Relaxed structures from a DFT study of Pb on Ga's site in GaN (P63mc)

They can include metastable forms and reference structures, such as a clean host or a free molecule. Learned potentials proposed many of the starting structures, and made any amorphous part.

A periodic cell (Ga149N150Pb, charge +1), relaxed in HSE06:
300
Lattice="15.9242 0 0 -7.9621 13.7908 0 0 0 15.534" pbc="T T T"
Ga 3.257 1.844 0.006
Ga 6.386 1.84 -0.001
Ga 9.537 1.84 -0.001
Ga 12.666 1.844 0.006
Ga -1.634 4.657 0.006
Ga 1.633 4.657 0.006
Ga -3.195 7.369 -0.001
Ga 3.194 7.369 -0.001
Ga -4.771 10.098 -0.001
Ga 4.77 10.098 -0.001
Ga -6.339 12.806 0.006
Ga 6.337 12.806 0.006
N 3.184 1.838 1.954
N 6.371 1.84 1.951
N 9.552 1.84 1.951
N 12.739 1.838 1.954
N -1.592 4.597 1.954
N 1.591 4.597 1.954
N 4.775 4.596 1.951
N 7.961 4.597 1.95
N 11.148 4.596 1.951
N -3.187 7.356 1.951
N -0.001 7.355 1.951
N 3.186 7.356 1.951
N 6.37 7.355 1.95
N 9.553 7.355 1.95
N -4.778 10.111 1.951
N -1.594 10.113 1.95
N 1.592 10.113 1.95
N 4.777 10.111 1.951
N 7.961 10.115 1.951
N -6.37 12.872 1.954
N -3.186 12.871 1.951
N -0.001 12.872 1.95
N 3.184 12.871 1.951
N 6.368 12.872 1.954
N -0.001 1.839 2.12
Ga 1.636 0.894 2.647
Ga 4.788 0.916 2.594
Ga 7.961 0.918 2.59
Ga 11.135 0.916 2.594
Ga 14.287 0.894 2.647
Ga -0.001 3.728 2.647
Ga 3.188 3.68 2.598
Ga 6.371 3.679 2.589
Ga 9.552 3.679 2.589
Ga 12.734 3.68 2.598
Ga -1.596 6.447 2.594
Ga 1.595 6.447 2.594
Ga 4.779 6.437 2.589
Ga 7.961 6.436 2.588
Ga 11.144 6.437 2.589
Ga -3.184 9.194 2.59
Ga -0.001 9.197 2.588
Ga 3.183 9.194 2.59
Ga 6.369 9.191 2.589
Ga 9.554 9.191 2.589
Ga -4.77 11.943 2.594
Ga 4.768 11.943 2.594
Ga 7.961 11.947 2.598
Ga -1.591 11.95 2.588
Ga 1.589 11.95 2.588
N 4.777 0.92 4.543
N 7.961 0.919 4.541
N 11.145 0.92 4.543
N 3.183 3.677 4.547
N 6.369 3.678 4.54
N 9.554 3.678 4.54
N 12.74 3.677 4.547
N -1.594 6.436 4.543
N 1.592 6.436 4.543
N 4.777 6.436 4.54
N 7.961 6.436 4.539
N 11.146 6.436 4.54
N -3.185 9.194 4.541
N -0.001 9.194 4.539
N 3.184 9.194 4.541
N 6.369 9.194 4.54
N 9.554 9.194 4.54
N -4.778 11.951 4.543
N -1.593 11.952 4.539
N 1.592 11.952 4.539
N 4.776 11.951 4.543
N 7.961 11.953 4.547
N 1.6 0.914 4.575
N 14.323 0.914 4.575
N -0.001 3.687 4.575
Ga -0.001 1.839 5.193
Ga 3.195 1.842 5.196
Ga 6.372 1.84 5.178
Ga 9.551 1.84 5.178
Ga 12.728 1.842 5.196
Ga -1.601 4.604 5.196
Ga 1.6 4.604 5.196
Ga 4.78 4.599 5.178
Ga 7.961 4.598 5.177
Ga 11.142 4.599 5.178
Ga -3.188 7.357 5.178
Ga -0.001 7.358 5.179
Ga 3.187 7.357 5.178
Ga 6.37 7.354 5.177
Ga 9.553 7.354 5.177
Ga -4.778 10.11 5.178
Ga -1.593 10.113 5.177
Ga 1.591 10.113 5.177
Ga 4.776 10.11 5.178
Ga 7.961 10.109 5.178
Ga -6.368 12.861 5.196
Ga -3.183 12.87 5.179
Ga -0.001 12.871 5.177
Ga 3.182 12.87 5.179
Ga 6.366 12.861 5.196
N -0.001 1.839 7.143
N 3.186 1.839 7.142
N 6.37 1.84 7.129
N 9.553 1.84 7.129
N 12.736 1.839 7.142
N -1.595 4.599 7.142
N 1.593 4.599 7.142
N 4.779 4.598 7.129
N 7.961 4.597 7.128
N 11.144 4.598 7.129
N -3.187 7.355 7.129
N -0.001 7.356 7.129
N 3.185 7.355 7.129
N 6.369 7.355 7.128
N 9.553 7.355 7.128
N -4.778 10.112 7.129
N -1.593 10.113 7.128
N 1.592 10.113 7.128
N 4.777 10.112 7.129
N 7.961 10.111 7.129
N -6.37 12.869 7.142
N -3.184 12.871 7.129
N -0.001 12.871 7.128
N 3.183 12.871 7.129
N 6.368 12.869 7.142
Ga 1.593 0.918 7.773
Ga 4.783 0.917 7.766
Ga 7.961 0.919 7.764
Ga 11.14 0.917 7.766
Ga 14.329 0.918 7.773
Ga -0.001 3.679 7.773
Ga 3.19 3.681 7.768
Ga 6.371 3.678 7.765
Ga 9.552 3.678 7.765
Ga 12.733 3.681 7.768
Ga -1.594 6.442 7.766
Ga 1.593 6.442 7.766
Ga 4.778 6.437 7.765
Ga 7.961 6.436 7.764
Ga 11.145 6.437 7.765
Ga -3.185 9.194 7.764
Ga -0.001 9.196 7.764
Ga 3.183 9.194 7.764
Ga 6.369 9.192 7.765
Ga 9.554 9.192 7.765
Ga -4.773 11.948 7.766
Ga 4.771 11.948 7.766
Ga 7.961 11.945 7.768
Ga -1.591 11.951 7.764
Ga 1.59 11.951 7.764
N 1.593 0.919 9.731
N 4.782 0.917 9.717
N 7.961 0.918 9.716
N 11.141 0.917 9.717
N 14.33 0.919 9.731
N -0.001 3.678 9.731
N 3.189 3.68 9.717
N 6.37 3.678 9.717
N 9.553 3.678 9.717
N 12.733 3.68 9.717
N -1.594 6.441 9.717
N 1.592 6.441 9.717
N 4.777 6.436 9.718
N 7.961 6.436 9.717
N 11.145 6.436 9.717
N -3.185 9.194 9.716
N -0.001 9.195 9.717
N 3.183 9.194 9.716
N 6.369 9.193 9.717
N 9.554 9.193 9.717
N -4.773 11.949 9.717
N 4.772 11.949 9.717
N 7.961 11.946 9.717
N -1.592 11.951 9.717
N 1.591 11.951 9.717
Ga 3.196 1.843 10.34
Ga 12.727 1.843 10.34
Ga -1.602 4.605 10.34
Ga 1.601 4.605 10.34
Ga -6.368 12.859 10.34
Ga 6.366 12.859 10.34
Ga -0.001 1.839 10.354
Ga 6.373 1.84 10.35
Ga 9.55 1.84 10.35
Ga 4.782 4.6 10.353
Ga 7.961 4.598 10.352
Ga 11.141 4.6 10.353
Ga -3.188 7.358 10.35
Ga -0.001 7.359 10.351
Ga 3.187 7.358 10.35
Ga 6.37 7.354 10.352
Ga 9.553 7.354 10.352
Ga -4.777 10.109 10.35
Ga -1.593 10.113 10.351
Ga 1.591 10.113 10.351
Ga 4.776 10.109 10.35
Ga 7.961 10.107 10.353
Ga -3.182 12.869 10.351
Ga -0.001 12.871 10.351
Ga 3.181 12.869 10.351
N -0.001 1.839 12.341
N 3.2 1.845 12.295
N 6.373 1.841 12.304
N 9.549 1.841 12.304
N 12.722 1.845 12.295
N -1.606 4.608 12.295
N 1.605 4.608 12.295
N 4.779 4.598 12.308
N 7.961 4.598 12.306
N 11.143 4.598 12.308
N -3.19 7.358 12.304
N -0.001 7.357 12.306
N 3.188 7.358 12.304
N 6.37 7.354 12.306
N 9.553 7.354 12.306
N -4.778 10.108 12.304
N -1.593 10.113 12.305
N 1.592 10.113 12.305
N 4.776 10.108 12.304
N 7.961 10.11 12.308
N -6.367 12.854 12.295
N -3.184 12.87 12.306
N -0.001 12.871 12.305
N 3.183 12.87 12.306
N 6.366 12.854 12.295
Ga 1.627 0.899 12.876
Ga 4.79 0.917 12.935
Ga 7.961 0.918 12.939
Ga 11.132 0.917 12.935
Ga 14.296 0.899 12.876
Ga -0.001 3.718 12.876
Ga 3.19 3.681 12.936
Ga 6.372 3.678 12.941
Ga 9.551 3.678 12.94
Ga 12.733 3.681 12.936
Ga -1.598 6.449 12.935
Ga 1.597 6.449 12.935
Ga 4.779 6.438 12.94
Ga 7.961 6.436 12.94
Ga 11.144 6.438 12.94
Ga -3.185 9.194 12.939
Ga -0.001 9.197 12.94
Ga 3.183 9.194 12.939
Ga 6.368 9.191 12.94
Ga 9.555 9.191 12.94
Ga -4.769 11.941 12.935
Ga 4.768 11.941 12.935
Ga 7.961 11.945 12.936
Ga -1.59 11.95 12.94
Ga 1.589 11.95 12.94
N 1.732 0.838 14.841
N 14.191 0.838 14.841
N -0.001 3.839 14.841
N 4.806 0.912 14.891
N 7.961 0.916 14.893
N 11.117 0.912 14.891
N 3.182 3.676 14.897
N 6.37 3.677 14.896
N 9.553 3.677 14.896
N 12.741 3.676 14.897
N 4.777 6.437 14.896
N 7.961 6.436 14.894
N 11.146 6.437 14.896
N -1.602 6.465 14.891
N 1.601 6.465 14.891
N -3.183 9.195 14.893
N -0.001 9.199 14.894
N 3.181 9.195 14.893
N 6.368 9.193 14.896
N 9.555 9.193 14.896
N -4.757 11.93 14.891
N -1.589 11.949 14.894
N 1.587 11.949 14.894
N 4.756 11.93 14.891
N 7.961 11.955 14.897
Pb -0.001 1.839 15.527
Ga 4.786 4.603 15.532
Ga 7.961 4.6 15.532
Ga 11.136 4.602 15.532
Ga -0.001 7.369 15.532
Ga 6.372 7.353 15.532
Ga 9.551 7.353 15.532
Ga -1.592 10.114 15.531
Ga 1.59 10.114 15.531
Ga 7.961 10.102 15.532
Ga -3.173 12.864 15.532
Ga -0.001 12.87 15.531
Ga 3.172 12.864 15.532

A periodic cell (Ga149N150Pb, net moment 1 μB), relaxed in HSE06:
300
Lattice="15.9242 0 0 -7.9621 13.7908 0 0 0 15.534" pbc="T T T"
Ga -0.004 1.837 -0.001
Ga 12.742 1.837 -0.001
Ga 3.172 1.854 0.001
Ga 9.566 1.854 0.001
Ga 1.599 4.579 0.001
Ga 11.139 4.579 0.001
Pb -1.593 10.113 0.011
Ga 4.796 10.116 0.001
Ga 7.942 10.116 0.001
Ga 6.369 12.875 -0.001
N -0.002 1.838 1.952
N 3.18 1.841 1.954
N 6.369 1.84 1.951
N 9.558 1.841 1.954
N 12.74 1.838 1.952
N -1.593 4.599 1.952
N 1.592 4.593 1.954
N 4.776 4.597 1.951
N 7.962 4.597 1.951
N 11.146 4.593 1.954
N -3.189 7.355 1.955
N 0.003 7.355 1.955
N 3.185 7.355 1.951
N 6.369 7.356 1.951
N 9.553 7.355 1.951
N -4.78 10.11 1.955
N 1.594 10.11 1.955
N 4.78 10.116 1.954
N 7.958 10.116 1.954
N -6.369 12.871 1.952
N -3.184 12.875 1.955
N -0.002 12.875 1.955
N 3.182 12.871 1.952
N 6.369 12.873 1.952
N -1.593 10.114 2.245
Ga 1.59 0.92 2.588
Ga 4.774 0.927 2.591
Ga 7.964 0.927 2.591
Ga 11.148 0.92 2.588
Ga 14.331 0.92 2.589
Ga -0.001 3.677 2.588
Ga 3.185 3.678 2.591
Ga 6.369 3.679 2.587
Ga 9.553 3.678 2.591
Ga 12.739 3.677 2.588
Ga -1.593 6.438 2.592
Ga 1.597 6.43 2.591
Ga 4.778 6.435 2.587
Ga 7.96 6.435 2.587
Ga 11.141 6.43 2.591
Ga 3.192 9.193 2.591
Ga 6.369 9.193 2.591
Ga 9.546 9.193 2.591
Ga -4.776 11.951 2.592
Ga 1.59 11.951 2.592
Ga 4.777 11.953 2.588
Ga 7.961 11.953 2.588
Ga -3.222 9.173 2.657
Ga 0.036 9.173 2.657
Ga -1.593 11.994 2.657
N 1.591 0.92 4.54
N 4.774 0.924 4.544
N 7.964 0.924 4.544
N 11.147 0.92 4.54
N 14.331 0.92 4.541
N -0.001 3.677 4.54
N 3.185 3.678 4.542
N 6.369 3.679 4.54
N 9.553 3.678 4.542
N 12.739 3.677 4.54
N -1.593 6.437 4.547
N 1.594 6.432 4.544
N 4.778 6.435 4.54
N 7.96 6.435 4.54
N 11.144 6.432 4.544
N 3.189 9.194 4.544
N 6.369 9.193 4.542
N 9.549 9.194 4.544
N -4.777 11.952 4.547
N 1.591 11.952 4.547
N 4.778 11.953 4.54
N 7.96 11.953 4.54
N -3.208 9.181 4.595
N 0.021 9.181 4.595
N -1.593 11.978 4.595
Ga -0.001 1.839 5.177
Ga 3.182 1.841 5.177
Ga 6.369 1.842 5.177
Ga 9.556 1.841 5.177
Ga 12.739 1.839 5.177
Ga -1.593 4.594 5.176
Ga 1.593 4.594 5.177
Ga 4.777 4.598 5.177
Ga 7.961 4.598 5.177
Ga 11.145 4.594 5.177
Ga -3.19 7.343 5.198
Ga 0.004 7.343 5.198
Ga 3.186 7.354 5.177
Ga 6.369 7.354 5.177
Ga 9.552 7.354 5.177
Ga -4.791 10.116 5.198
Ga -1.593 10.113 5.173
Ga 1.605 10.116 5.198
Ga 4.78 10.114 5.177
Ga 7.958 10.114 5.177
Ga -6.373 12.873 5.176
Ga -3.194 12.882 5.198
Ga 0.008 12.882 5.198
Ga 3.187 12.873 5.176
Ga 6.369 12.872 5.177
N -0.001 1.839 7.129
N 3.182 1.84 7.129
N 6.369 1.841 7.128
N 9.556 1.84 7.129
N 12.739 1.839 7.129
N -1.593 4.592 7.127
N 1.592 4.595 7.129
N 4.777 4.597 7.129
N 7.961 4.597 7.129
N 11.146 4.595 7.129
N -3.187 7.349 7.145
N 0.001 7.349 7.145
N 3.186 7.354 7.128
N 6.369 7.355 7.129
N 9.552 7.354 7.128
N -4.784 10.115 7.145
N -1.593 10.113 7.134
N 1.598 10.115 7.145
N 4.779 10.115 7.129
N 7.959 10.115 7.129
N -6.374 12.874 7.127
N -3.19 12.876 7.145
N 0.004 12.876 7.145
N 3.188 12.874 7.127
N 6.369 12.872 7.129
Ga 1.59 0.92 7.765
Ga 4.776 0.927 7.766
Ga 7.962 0.927 7.766
Ga 11.148 0.92 7.765
Ga 14.331 0.92 7.765
Ga -0.001 3.676 7.765
Ga 3.185 3.678 7.765
Ga 6.369 3.679 7.766
Ga 9.553 3.678 7.765
Ga 12.739 3.676 7.765
Ga -1.593 6.427 7.767
Ga 1.597 6.432 7.766
Ga 4.778 6.435 7.766
Ga 7.96 6.435 7.766
Ga 11.141 6.432 7.766
Ga -3.185 9.194 7.766
Ga -0.001 9.194 7.766
Ga 3.191 9.191 7.766
Ga 6.369 9.194 7.765
Ga 9.547 9.191 7.766
Ga -4.785 11.957 7.767
Ga -1.593 11.952 7.766
Ga 1.599 11.956 7.767
Ga 4.778 11.953 7.765
Ga 7.96 11.953 7.765
N 1.591 0.92 9.717
N 4.776 0.928 9.715
N 7.962 0.928 9.715
N 11.147 0.92 9.717
N 14.331 0.92 9.718
N 0 3.676 9.717
N 3.185 3.678 9.716
N 6.369 3.679 9.718
N 9.553 3.678 9.716
N 12.739 3.676 9.717
N -1.593 6.427 9.712
N 1.599 6.431 9.715
N 4.778 6.435 9.718
N 7.96 6.435 9.718
N 11.139 6.431 9.715
N -3.187 9.193 9.723
N 0.001 9.193 9.723
N 3.192 9.19 9.715
N 6.369 9.193 9.716
N 9.546 9.19 9.715
N -4.786 11.957 9.712
N -1.593 11.954 9.723
N 1.6 11.957 9.712
N 4.778 11.953 9.717
N 7.96 11.953 9.717
Ga -3.187 7.344 10.337
Ga 0.001 7.344 10.337
Ga -4.789 10.118 10.337
Ga 1.603 10.118 10.337
Ga -3.195 12.879 10.337
Ga 0.009 12.879 10.337
Ga -0.001 1.839 10.354
Ga 3.182 1.841 10.353
Ga 6.369 1.842 10.354
Ga 9.556 1.841 10.353
Ga 12.739 1.839 10.354
Ga -1.593 4.592 10.355
Ga 1.593 4.594 10.353
Ga 4.777 4.597 10.354
Ga 7.961 4.597 10.354
Ga 11.145 4.594 10.353
Ga 3.187 7.354 10.354
Ga 6.369 7.355 10.354
Ga 9.551 7.354 10.354
Ga -1.593 10.113 10.356
Ga 4.78 10.114 10.353
Ga 7.958 10.114 10.353
Ga -6.374 12.874 10.355
Ga 3.188 12.874 10.355
Ga 6.369 12.872 10.354
N -0.002 1.838 12.307
N 3.18 1.842 12.304
N 6.369 1.84 12.307
N 9.558 1.842 12.304
N 12.74 1.838 12.307
N -1.593 4.592 12.308
N 1.592 4.592 12.304
N 4.777 4.597 12.306
N 7.962 4.597 12.306
N 11.146 4.592 12.304
N -3.188 7.332 12.282
N 0.002 7.332 12.282
N 3.185 7.355 12.307
N 6.369 7.355 12.306
N 9.553 7.355 12.307
N -4.799 10.123 12.282
N -1.593 10.113 12.329
N 1.613 10.123 12.282
N 4.782 10.116 12.304
N 7.956 10.116 12.304
N -6.375 12.874 12.308
N -3.205 12.885 12.282
N 0.018 12.885 12.282
N 3.189 12.874 12.308
N 6.369 12.873 12.307
Ga 1.59 0.921 12.943
Ga 4.772 0.927 12.94
Ga 7.966 0.927 12.94
Ga 11.148 0.921 12.943
Ga 14.331 0.92 12.942
Ga 0 3.676 12.943
Ga 3.184 3.678 12.942
Ga 6.369 3.679 12.943
Ga 9.554 3.678 12.942
Ga 12.738 3.676 12.943
Ga -1.593 6.433 12.935
Ga 1.596 6.428 12.94
Ga 4.778 6.435 12.943
Ga 7.96 6.435 12.943
Ga 11.142 6.428 12.94
Ga -3.224 9.172 12.883
Ga 0.038 9.172 12.883
Ga 3.193 9.194 12.94
Ga 6.369 9.194 12.942
Ga 9.545 9.194 12.94
Ga -4.781 11.954 12.935
Ga -1.593 11.997 12.883
Ga 1.595 11.954 12.935
Ga 4.779 11.953 12.943
Ga 7.959 11.953 12.943
N -3.399 9.071 14.802
N 0.214 9.07 14.801
N -1.593 12.198 14.802
N 1.589 0.921 14.897
N 11.15 0.921 14.897
N 14.331 0.92 14.895
N 4.758 0.962 14.893
N 7.98 0.962 14.893
N -0.001 3.674 14.897
N 3.187 3.679 14.894
N 6.369 3.684 14.895
N 9.551 3.679 14.894
N 12.739 3.674 14.897
N -1.593 6.436 14.896
N 1.619 6.398 14.893
N 4.782 6.433 14.895
N 7.956 6.433 14.895
N 11.119 6.398 14.893
N 3.231 9.189 14.893
N 6.369 9.191 14.894
N 9.507 9.189 14.893
N -4.778 11.952 14.896
N 1.592 11.952 14.896
N 4.78 11.954 14.897
N 7.958 11.954 14.897
Ga 6.369 1.849 15.529
Ga -1.593 4.591 15.531
Ga 4.777 4.597 15.531
Ga 7.961 4.597 15.531
Ga -3.223 7.301 15.532
Ga 0.036 7.301 15.532
Ga 3.193 7.35 15.529
Ga 6.369 7.355 15.531
Ga 9.545 7.35 15.529
Ga -4.843 10.108 15.532
Ga 1.657 10.108 15.532
Ga -6.375 12.874 15.531
Ga -3.214 12.93 15.532
Ga 0.028 12.93 15.532
Ga 3.189 12.874 15.531

A periodic cell (Ga149N150Pb, charge -1), relaxed in HSE06:
300
Lattice="15.9242 0 0 -7.9621 13.7908 0 0 0 15.534" pbc="T T T"
Ga -0.001 1.839 0.001
Ga 3.183 1.84 0
Ga 6.366 1.835 0
Ga 9.556 1.835 0
Ga 12.739 1.84 0
Ga -1.594 4.595 0
Ga 1.592 4.595 0
Ga 4.785 4.602 -0.001
Ga 11.138 4.602 -0.001
Ga -3.182 7.354 0
Ga -0.001 7.355 0.004
Ga 3.179 7.354 0
Ga -4.777 10.117 0
Ga 4.775 10.117 0
Ga 7.961 10.103 -0.001
Ga -6.372 12.871 0
Ga -3.185 12.871 0.004
Ga 3.183 12.871 0.004
Ga 6.37 12.871 0
Ga 7.961 4.559 0.085
Ga 6.336 7.373 0.085
Ga 9.586 7.373 0.085
N -0.001 1.839 1.954
N 3.182 1.837 1.953
N 6.363 1.829 1.955
N 9.559 1.829 1.955
N 12.74 1.837 1.953
N 7.961 4.54 2.032
N -1.591 4.596 1.953
N 1.589 4.596 1.953
N 4.776 4.597 1.959
N 11.146 4.597 1.959
N -3.175 7.355 1.955
N -0.001 7.357 1.955
N 3.173 7.355 1.955
N 6.32 7.383 2.032
N 9.602 7.383 2.032
N -4.772 10.123 1.955
N -1.592 10.114 1.951
N 1.59 10.114 1.951
N 4.77 10.123 1.955
N 7.961 10.113 1.959
N -6.371 12.874 1.953
N -3.184 12.87 1.955
N -0.001 12.869 1.952
N 3.182 12.87 1.955
N 6.369 12.874 1.953
Ga 7.961 6.435 2.525
Ga 1.591 0.92 2.589
Ga 4.773 0.916 2.588
Ga 7.961 0.917 2.586
Ga 11.149 0.916 2.588
Ga 14.332 0.92 2.589
Ga -0.001 3.676 2.589
Ga 3.182 3.677 2.585
Ga 6.357 3.661 2.615
Ga 9.565 3.661 2.615
Ga 12.74 3.677 2.585
Ga -1.589 6.435 2.588
Ga 1.587 6.435 2.588
Ga 4.756 6.434 2.615
Ga 11.166 6.434 2.615
Ga -3.184 9.195 2.586
Ga -0.001 9.195 2.588
Ga 3.182 9.195 2.586
Ga 6.36 9.212 2.615
Ga 9.562 9.212 2.615
Ga -4.777 11.956 2.588
Ga -1.592 11.951 2.588
Ga 1.59 11.951 2.588
Ga 4.775 11.956 2.588
Ga 7.961 11.953 2.585
N 1.59 0.92 4.542
N 4.773 0.917 4.541
N 7.961 0.916 4.539
N 11.149 0.917 4.541
N 14.332 0.92 4.542
N -0.001 3.676 4.542
N 3.177 3.673 4.537
N 12.745 3.673 4.537
N -1.59 6.434 4.541
N 1.588 6.434 4.541
N 7.961 6.436 4.52
N -3.183 9.195 4.539
N -0.001 9.194 4.542
N 3.181 9.195 4.539
N -4.778 11.956 4.541
N -1.593 11.952 4.542
N 1.591 11.952 4.542
N 4.776 11.956 4.541
N 7.961 11.96 4.537
N 6.359 3.669 4.561
N 9.563 3.669 4.561
N 4.764 6.431 4.561
N 11.158 6.431 4.561
N 6.366 9.206 4.561
N 9.556 9.206 4.561
Ga -0.001 1.839 5.178
Ga 3.183 1.838 5.177
Ga 6.368 1.831 5.179
Ga 9.554 1.831 5.179
Ga 12.74 1.838 5.177
Ga -1.592 4.596 5.177
Ga 1.59 4.596 5.177
Ga 4.766 4.591 5.179
Ga 7.961 4.604 5.164
Ga 11.156 4.591 5.179
Ga -3.178 7.358 5.179
Ga -0.001 7.355 5.178
Ga 3.176 7.358 5.179
Ga 6.375 7.351 5.164
Ga 9.547 7.351 5.164
Ga -4.772 10.118 5.179
Ga -1.593 10.114 5.178
Ga 1.591 10.114 5.178
Ga 4.77 10.118 5.179
Ga 7.961 10.124 5.179
Ga -6.371 12.873 5.177
Ga -3.186 12.871 5.178
Ga -0.001 12.87 5.178
Ga 3.184 12.871 5.178
Ga 6.369 12.873 5.177
N -0.001 1.839 7.131
N 3.183 1.837 7.13
N 6.368 1.827 7.126
N 9.554 1.827 7.126
N 12.74 1.837 7.129
N -1.592 4.596 7.129
N 1.59 4.596 7.129
N 4.765 4.59 7.12
N 7.961 4.596 7.123
N 11.157 4.59 7.12
N -3.176 7.361 7.125
N -0.001 7.356 7.129
N 3.174 7.361 7.125
N 6.368 7.356 7.123
N 9.555 7.356 7.123
N -4.768 10.119 7.125
N -1.592 10.114 7.131
N 1.59 10.114 7.131
N 4.766 10.119 7.125
N 7.961 10.126 7.12
N -6.37 12.873 7.129
N -3.185 12.871 7.129
N -0.001 12.869 7.131
N 3.183 12.871 7.129
N 6.368 12.873 7.129
Ga 6.36 3.672 7.742
Ga 9.562 3.672 7.742
Ga 4.767 6.431 7.742
Ga 11.155 6.431 7.742
Ga 6.368 9.204 7.742
Ga 9.554 9.204 7.742
Ga 1.592 0.919 7.768
Ga 4.775 0.918 7.768
Ga 7.961 0.917 7.769
Ga 11.147 0.918 7.768
Ga 14.331 0.919 7.768
Ga -0.001 3.678 7.768
Ga 3.181 3.676 7.77
Ga 12.742 3.676 7.77
Ga -1.592 6.435 7.768
Ga 1.59 6.435 7.768
Ga 7.961 6.436 7.768
Ga -3.184 9.195 7.769
Ga -0.001 9.194 7.768
Ga 3.182 9.195 7.769
Ga -4.777 11.954 7.768
Ga -1.593 11.952 7.768
Ga 1.591 11.952 7.768
Ga 4.776 11.954 7.768
Ga 7.961 11.956 7.77
N 1.59 0.92 9.719
N 4.772 0.916 9.717
N 7.961 0.919 9.721
N 11.15 0.916 9.717
N 14.332 0.92 9.719
N -0.001 3.676 9.719
N 3.177 3.673 9.721
N 6.343 3.662 9.679
N 9.579 3.662 9.679
N 12.745 3.673 9.721
N -1.588 6.433 9.717
N 1.586 6.433 9.717
N 4.75 6.421 9.679
N 7.961 6.436 9.732
N 11.172 6.421 9.679
N -3.186 9.194 9.72
N -0.001 9.194 9.72
N 3.184 9.194 9.72
N 6.368 9.223 9.679
N 9.554 9.224 9.679
N -4.778 11.957 9.717
N -1.593 11.952 9.72
N 1.591 11.952 9.72
N 4.776 11.957 9.717
N 7.961 11.96 9.721
Ga 7.961 4.547 10.296
Ga 4.776 4.597 10.344
Ga 11.146 4.597 10.344
Ga 6.325 7.38 10.296
Ga 9.597 7.38 10.296
Ga 7.961 10.113 10.344
Ga -0.001 1.839 10.355
Ga 3.183 1.837 10.357
Ga 6.365 1.838 10.357
Ga 9.557 1.838 10.357
Ga 12.739 1.837 10.357
Ga -1.592 4.597 10.357
Ga 1.59 4.597 10.357
Ga -3.184 7.352 10.357
Ga -0.001 7.354 10.356
Ga 3.182 7.352 10.357
Ga -4.78 10.116 10.357
Ga -1.594 10.113 10.358
Ga 1.592 10.113 10.358
Ga 4.778 10.116 10.357
Ga -6.37 12.872 10.357
Ga -3.187 12.872 10.356
Ga -0.001 12.872 10.358
Ga 3.185 12.872 10.356
Ga 6.368 12.872 10.357
N 7.961 4.281 12.173
N 6.094 7.513 12.172
N 9.829 7.514 12.172
N -0.001 1.839 12.308
N 3.178 1.837 12.311
N 6.34 1.785 12.307
N 9.582 1.785 12.307
N 12.744 1.837 12.311
N -1.589 4.593 12.311
N 1.587 4.593 12.311
N 4.776 4.597 12.305
N 11.146 4.597 12.305
N -3.125 7.358 12.307
N -0.001 7.357 12.307
N 3.123 7.358 12.307
N -1.587 10.117 12.309
N 1.585 10.117 12.309
N 7.961 10.113 12.305
N -4.745 10.165 12.307
N 4.744 10.165 12.307
N -6.372 12.877 12.311
N -3.184 12.87 12.307
N -0.001 12.864 12.309
N 3.182 12.87 12.307
N 6.37 12.877 12.311
Ga 1.587 0.921 12.945
Ga 4.762 0.903 12.948
Ga 7.961 0.914 12.937
Ga 11.16 0.903 12.948
Ga 14.335 0.921 12.945
Ga 6.355 3.621 12.934
Ga 9.568 3.621 12.934
Ga -0.001 3.673 12.945
Ga 3.185 3.678 12.942
Ga 12.738 3.678 12.942
Ga -1.572 6.432 12.948
Ga 1.57 6.432 12.948
Ga 4.72 6.452 12.934
Ga 11.202 6.452 12.934
Ga -3.182 9.196 12.937
Ga -0.001 9.193 12.943
Ga 3.18 9.196 12.937
Ga 6.327 9.234 12.934
Ga 9.595 9.234 12.934
Ga -4.771 11.972 12.948
Ga -1.594 11.952 12.943
Ga 1.592 11.952 12.943
Ga 4.769 11.972 12.948
Ga 7.961 11.951 12.942
Pb 7.961 6.437 12.997
N 1.59 0.92 14.899
N 4.771 0.916 14.903
N 7.961 0.918 14.897
N 11.151 0.916 14.903
N 14.333 0.92 14.899
N -0.001 3.675 14.899
N 3.186 3.679 14.899
N 6.372 3.673 14.899
N 9.55 3.673 14.899
N 12.736 3.679 14.899
N -1.588 6.433 14.903
N 1.586 6.433 14.903
N 4.774 6.441 14.899
N 11.148 6.441 14.899
N -3.185 9.194 14.897
N -0.001 9.193 14.898
N 3.183 9.194 14.897
N 6.363 9.193 14.899
N 9.559 9.193 14.899
N 7.961 11.949 14.899
N -4.778 11.958 14.903
N -1.594 11.952 14.898
N 1.592 11.952 14.898
N 4.776 11.958 14.903
N 7.961 6.435 15.381
Ga -1.594 10.113 15.531
Ga 1.592 10.113 15.531
Ga -0.001 12.871 15.531
